Relaxed structures: AlSb/In0.75Al0.25As0.625Sb0.375 on AlSb(001)

Each layer is strained to the substrate's lattice, and an alloy is one quasirandom cell.

Bulk In0.75Al0.25As0.625Sb0.375, strained in its (001) plane (4 Al, 10 As, 12 In and 6 Sb atoms), relaxed in r2SCAN+rVV10:
32
Lattice="8.7186 0 0 0 8.7186 0 0 0 12.2464" pbc="T T T"
In 8.673 0.143 0.815
In 4.387 0.056 0.94
In 8.675 4.237 0.868
In 4.385 4.309 0.99
As 2.145 0.049 2.35
As 2.145 4.316 2.361
As 6.56 0.137 2.465
As 6.559 4.226 2.471
In 2.125 6.531 3.801
In 6.594 6.53 3.802
In 2.207 2.192 3.906
Al 6.528 2.197 3.897
As 8.619 2.204 5.224
As 8.711 6.495 5.327
As 4.471 2.224 5.373
Sb 4.372 6.512 5.498
In 8.677 0.02 6.684
Al 4.408 0.165 6.766
In 8.691 4.309 6.829
Al 4.398 4.205 6.933
As 2.256 4.293 8.24
Sb 2.24 0.043 8.261
Sb 6.488 0.116 8.39
As 6.476 4.221 8.355
In 2.22 6.43 9.805
In 6.506 6.429 9.823
In 2.092 2.269 9.928
Al 6.626 2.294 9.923
Sb 4.444 2.215 11.439
As 8.614 2.229 11.403
Sb 8.717 6.517 11.501
Sb 4.365 6.512 11.574

A superlattice of the two layers (29 Al, 17 As, 19 In and 31 Sb atoms), relaxed in r2SCAN:
96
Lattice="8.7186 0 0 0 8.7186 0 0 0 36.8615" pbc="T T T"
Al 8.696 0.021 0.744
Al 8.696 4.343 0.727
Al 4.377 0.127 0.795
Al 4.376 4.235 0.778
Sb 2.164 0.041 2.287
Sb 6.55 0.016 2.33
Sb 2.164 4.323 2.275
Sb 6.549 4.347 2.317
Al 2.182 6.538 3.793
Al 6.533 6.538 3.844
Al 2.155 2.185 3.868
Al 6.558 2.185 3.876
Sb 0 2.183 5.432
Sb 4.354 2.183 5.39
Sb 0.011 6.539 5.37
Sb 4.345 6.539 5.375
Al 0.003 4.375 6.945
Al 4.354 4.364 6.931
Al 0.003 8.706 6.943
Al 4.354 8.717 6.929
Sb 2.182 4.363 8.487
Sb 6.534 4.364 8.48
Sb 2.182 8.717 8.486
Sb 6.534 8.715 8.479
Al 2.181 2.181 10.03
Al 6.536 2.181 10.028
Al 2.182 6.539 10.03
Al 6.535 6.539 10.028
Sb 0.001 2.181 11.576
Sb 4.357 2.181 11.582
Sb -0.001 6.537 11.568
Sb 4.358 6.538 11.573
Al 0.003 4.364 13.122
Al 4.356 4.367 13.127
Al 0.002 8.713 13.115
Al 4.356 8.711 13.12
Sb 2.178 4.376 14.679
Sb 6.541 4.367 14.666
Sb 2.177 8.7 14.668
Sb 6.541 8.709 14.655
Al 2.183 2.173 16.191
Al 6.536 2.173 16.189
Al 6.548 6.544 16.222
Al 2.172 6.544 16.26
Sb 0.001 2.168 17.7
Sb 4.36 2.166 17.709
Sb 4.38 6.549 17.761
Sb 8.7 6.549 17.793
In 4.383 0.023 19.499
In 8.696 0.047 19.514
In 4.382 4.333 19.459
In 8.696 4.311 19.477
As 2.19 4.347 20.935
As 2.189 0.008 20.989
As 6.529 4.234 21.015
As 6.53 0.117 21.071
In 2.162 6.512 22.449
In 6.568 6.51 22.411
In 2.22 2.202 22.477
Al 6.52 2.204 22.471
As 8.621 2.21 23.802
As 8.706 6.488 23.923
As 4.474 2.23 23.974
Sb 4.388 6.505 24.156
In 8.674 0.023 25.284
Al 4.411 0.176 25.385
In 8.691 4.306 25.436
Al 4.402 4.192 25.56
Sb 2.24 0.046 26.878
As 2.257 4.287 26.863
Sb 6.488 0.121 27.012
As 6.478 4.215 26.979
In 2.233 6.427 28.43
In 6.499 6.424 28.451
In 2.099 2.269 28.561
Al 6.621 2.297 28.553
As 8.611 2.242 30.021
Sb 4.448 2.23 30.096
Sb 0.001 6.511 30.119
Sb 4.369 6.503 30.231
In 8.666 0.15 31.659
In 8.67 4.238 31.75
In 4.39 0.06 31.839
In 4.388 4.31 31.93
As 2.115 0.065 33.21
As 6.59 0.145 33.342
As 2.116 4.307 33.279
As 6.59 4.227 33.406
In 2.052 6.562 34.667
In 6.649 6.56 34.714
In 2.154 2.167 34.822
Al 6.568 2.172 34.82
As 4.462 2.172 36.224
As 8.614 2.172 36.275
As 0.003 6.551 36.341
Sb 4.341 6.551 36.274
